Relaxed surfaces of Ba5Te3Sb4 (C2/m)

Miller indices refer to the conventional cell with roughly a = 40.9 Å, b = 4.8 Å, c = 5.0 Å, beta = 93.0°. A slab's termination, or an adsorbate's site, needn't be the most stable one. Unless it was free, the lattice is the bulk crystal's, which may come from another functional.

A (100) slab (5 Ba, 4 Sb and 3 Te atoms), relaxed in r2SCAN+rVV10 with the first 4 atoms held:
12
Lattice="4.8998 0 0 0 5.013 0 0 0 32.4842" pbc="T T F"
Ba 0 2.359 14.017
Sb 2.45 4.839 14.199
Te 0 2.357 17.565
Ba 2.45 4.864 17.6
Sb 0 3.896 7.793
Ba 2.45 1.342 8.319
Sb 0 3.652 10.553
Sb 2.45 0.232 11.5
Ba 0 2.362 21.082
Te 2.45 4.869 21.077
Ba 2.45 4.869 24.513
Te 0 2.362 24.589

A (100) slab (5 Ba, 4 Sb and 3 Te atoms), relaxed in r2SCAN+rVV10 with the first 4 atoms held:
12
Lattice="4.8998 0 0 0 5.013 0 0 0 32.3748" pbc="T T F"
Sb 2.45 2.533 14.775
Ba 0 0 14.957
Sb 2.45 2.281 17.513
Sb 0 3.912 18.337
Te 2.45 2.504 7.884
Ba 0 5.01 7.985
Te 0 0.001 11.42
Ba 2.45 2.507 11.361
Ba 2.45 0.935 20.904
Sb 0 3.41 21.039
Te 2.45 1.033 24.436
Ba 0 3.543 24.397

A (11-1) slab (15 Ba, 12 Sb and 9 Te atoms), relaxed in r2SCAN+rVV10 with the first 12 atoms held:
36
Lattice="7.0098 0 0 2.5561 20.0708 0 0 0 23.4728" pbc="T T F"
Sb 2.797 10.299 11.45
Ba 6.141 12.859 11.41
Sb 2.617 13.042 11.4
Ba 2.635 16.438 11.574
Te 6.139 16.403 11.572
Te 2.636 19.909 11.736
Ba 6.141 19.909 11.736
Te 3.587 3.344 11.901
Ba 7.091 3.309 11.898
Sb 6.929 9.448 12.023
Sb 7.109 6.705 12.073
Ba 3.585 6.888 12.063
Sb 6.143 13.083 7.822
Ba 2.655 13.038 7.968
Te 2.616 16.535 8.055
Ba 6.122 16.547 8.165
Te 6.127 20.027 8.229
Ba 2.623 20.03 8.288
Te 7.072 3.442 8.392
Ba 3.568 3.422 8.471
Sb 3.528 6.819 8.488
Sb 6.12 10.419 8.514
Ba 7.023 6.925 8.582
Sb 3.399 9.57 8.56
Sb 6.327 10.177 14.913
Ba 2.703 12.822 14.89
Sb 3.606 9.328 14.959
Sb 6.198 12.928 14.985
Ba 6.158 16.325 15.002
Te 2.654 16.305 15.081
Ba 2.65 19.788 15.185
Te 6.155 19.791 15.244
Ba 3.604 3.2 15.308
Te 7.11 3.212 15.417
Ba 7.071 6.709 15.505
Sb 3.583 6.664 15.651
